Relaxed structures: Ni(001) on LaAlO3(11−20) (rhombohedral perovskite structure)

The metal film is strained to fit the substrate, and the learned potential PET-MAD placed it. DFT then relaxed the substrate's upper half and the film's two nearest planes, with the rest of the film rigid.

The substrate's slab alone (24 Al, 24 La and 72 O atoms), relaxed in r2SCAN+rVV10:
120
Lattice="-7.5637 0 0 0.0408 -16.0306 0 0 0 27.9166" pbc="T T F"
O -3.765 -14.36 5.5
O -7.512 -12.362 5.5
O -3.779 -9.016 5.5
O -7.526 -7.019 5.5
O -3.793 -3.673 5.5
O -7.539 -1.675 5.5
La -1.857 -13.361 6.418
O -1.864 -10.689 6.412
La -1.871 -8.017 6.418
O -1.878 -5.346 6.412
La -1.884 -2.674 6.418
O -1.891 -0.002 6.412
La -5.639 -13.361 6.457
O -5.646 -10.688 6.539
La -5.652 -8.018 6.457
O -5.66 -5.345 6.539
La -5.666 -2.674 6.457
O -5.673 -0.001 6.539
Al -3.723 -15.815 6.594
Al 0.009 -10.907 6.594
Al -3.737 -10.471 6.594
Al -0.005 -5.563 6.594
Al -3.751 -5.128 6.594
Al -0.018 -0.22 6.594
O -0.016 -14.601 7.616
O -3.7 -12.12 7.615
O -0.029 -9.258 7.616
O -3.713 -6.776 7.615
O -0.043 -3.914 7.616
O -3.727 -1.433 7.615
O -3.678 -14.834 8.091
O -0.037 -11.887 8.091
O -3.692 -9.49 8.091
O -0.05 -6.543 8.091
O -3.705 -4.147 8.091
O -0.064 -1.2 8.091
O -5.639 -13.36 9.063
O -5.653 -8.016 9.063
O -5.666 -2.672 9.063
Al -7.517 -13.366 9.187
Al -3.761 -13.354 9.187
La -5.646 -10.688 9.209
La -1.864 -10.688 9.22
Al -7.531 -8.022 9.187
Al -3.774 -8.01 9.187
La -5.66 -5.345 9.209
La -1.877 -5.345 9.22
Al -7.544 -2.679 9.187
Al -3.788 -2.667 9.187
La -5.673 -0.001 9.209
La -1.891 -0.001 9.22
O -1.857 -13.359 9.293
O -1.871 -8.016 9.293
O -1.885 -2.672 9.293
O -7.421 -14.769 10.464
O -3.857 -11.948 10.464
O -7.434 -9.426 10.464
O -3.871 -6.605 10.464
O -7.448 -4.082 10.464
O -3.884 -1.261 10.464
O -3.85 -14.62 10.614
O -7.427 -12.098 10.614
O -3.864 -9.277 10.614
O -7.441 -6.754 10.614
O -3.878 -3.933 10.614
O -7.455 -1.411 10.614
O -1.864 -10.688 11.786
O -1.878 -5.344 11.786
O -1.891 -0.001 11.786
Al -3.754 -16.025 11.891
La -5.639 -13.36 11.869
La -1.858 -13.36 11.858
Al -7.524 -10.694 11.891
Al -3.768 -10.682 11.891
La -5.653 -8.017 11.869
La -1.871 -8.017 11.858
Al -7.537 -5.35 11.891
Al -3.781 -5.338 11.891
La -5.666 -2.673 11.869
La -1.885 -2.673 11.858
Al -7.551 -0.007 11.891
O -5.646 -10.688 12.015
O -5.659 -5.344 12.015
O -5.673 0 12.015
O -0.03 -14.558 12.986
O -3.685 -12.162 12.986
O -0.044 -9.214 12.986
O -3.699 -6.819 12.986
O -0.057 -3.871 12.986
O -3.712 -1.475 12.986
O -3.692 -14.791 13.462
O -0.022 -11.929 13.462
O -3.706 -9.448 13.462
O -0.035 -6.585 13.462
O -3.72 -4.104 13.462
O -0.049 -1.242 13.462
Al 0.016 -13.579 14.483
O -5.639 -13.361 14.538
Al -3.731 -13.142 14.483
Al 0.002 -8.235 14.483
O -5.653 -8.018 14.538
Al -3.744 -7.799 14.483
Al -0.011 -2.891 14.483
O -5.666 -2.674 14.538
Al -3.758 -2.455 14.483
La -5.646 -10.688 14.621
La -5.66 -5.345 14.621
La -5.673 -0.001 14.621
O -1.857 -13.36 14.664
La -1.864 -10.689 14.659
O -1.871 -8.016 14.664
La -1.878 -5.346 14.659
O -1.885 -2.672 14.664
La -1.891 -0.002 14.659
O -7.506 -15.033 15.577
O -3.773 -11.688 15.577
O -7.52 -9.69 15.577
O -3.786 -6.345 15.577
O -7.534 -4.346 15.577
O -3.8 -1.001 15.577

The strained film alone (80 Ni atoms), relaxed in r2SCAN+rVV10:
80
Lattice="-7.5637 0 0 0.0408 -16.0306 0 0 0 27.9166" pbc="T T F"
Ni -0.713 -15.592 17.907
Ni -6.01 -14.79 17.907
Ni -3.743 -13.989 17.907
Ni -1.476 -13.187 17.907
Ni -6.772 -12.386 17.907
Ni -4.505 -11.584 17.907
Ni -2.238 -10.782 17.907
Ni -7.535 -9.981 17.907
Ni -5.268 -9.179 17.907
Ni -3.001 -8.378 17.907
Ni -0.734 -7.576 17.907
Ni -6.03 -6.775 17.907
Ni -3.763 -5.973 17.907
Ni -1.496 -5.172 17.907
Ni -6.793 -4.37 17.907
Ni -4.526 -3.569 17.907
Ni -2.259 -2.767 17.907
Ni -7.555 -1.966 17.907
Ni -5.288 -1.164 17.907
Ni -3.021 -0.363 17.907
Ni -4.495 -15.592 19.568
Ni -2.228 -14.79 19.568
Ni -7.525 -13.989 19.568
Ni -5.258 -13.187 19.568
Ni -2.991 -12.386 19.568
Ni -0.724 -11.584 19.568
Ni -6.02 -10.783 19.568
Ni -3.753 -9.981 19.568
Ni -1.486 -9.18 19.568
Ni -6.783 -8.378 19.568
Ni -4.516 -7.576 19.568
Ni -2.249 -6.775 19.568
Ni -7.545 -5.973 19.568
Ni -5.278 -5.172 19.568
Ni -3.011 -4.37 19.568
Ni -0.744 -3.569 19.568
Ni -6.041 -2.767 19.568
Ni -3.774 -1.966 19.568
Ni -1.507 -1.164 19.568
Ni -6.803 -0.363 19.568
Ni -0.714 -15.593 21.325
Ni -6.011 -14.791 21.325
Ni -3.744 -13.99 21.325
Ni -1.477 -13.188 21.325
Ni -6.774 -12.387 21.325
Ni -4.507 -11.585 21.325
Ni -2.239 -10.784 21.325
Ni -7.536 -9.982 21.325
Ni -5.269 -9.181 21.325
Ni -3.002 -8.379 21.325
Ni -0.735 -7.577 21.325
Ni -6.032 -6.776 21.325
Ni -3.764 -5.974 21.325
Ni -1.497 -5.173 21.325
Ni -6.794 -4.371 21.325
Ni -4.527 -3.57 21.325
Ni -2.26 -2.768 21.325
Ni -7.557 -1.967 21.325
Ni -5.289 -1.165 21.325
Ni -3.022 -0.364 21.325
Ni -4.496 -15.593 23.058
Ni -2.229 -14.791 23.058
Ni -7.526 -13.99 23.058
Ni -5.259 -13.188 23.058
Ni -2.992 -12.387 23.058
Ni -0.725 -11.585 23.058
Ni -6.021 -10.784 23.058
Ni -3.754 -9.982 23.058
Ni -1.487 -9.181 23.058
Ni -6.784 -8.379 23.058
Ni -4.517 -7.577 23.058
Ni -2.25 -6.776 23.058
Ni -7.546 -5.974 23.058
Ni -5.279 -5.173 23.058
Ni -3.012 -4.371 23.058
Ni -0.745 -3.57 23.058
Ni -6.042 -2.768 23.058
Ni -3.775 -1.967 23.058
Ni -1.508 -1.165 23.058
Ni -6.804 -0.364 23.058
